Relaxed structures: bilayer HgI2

The layers stand free in vacuum.

One layer alone (HgI2), relaxed in r2SCAN+rVV10:
3
Lattice="4.3522 0 0 0 4.3887 0 0 0 25.92" pbc="T T F"
I 2.176 0 14.334
Hg 2.176 2.194 16.109
I 0 2.194 17.904
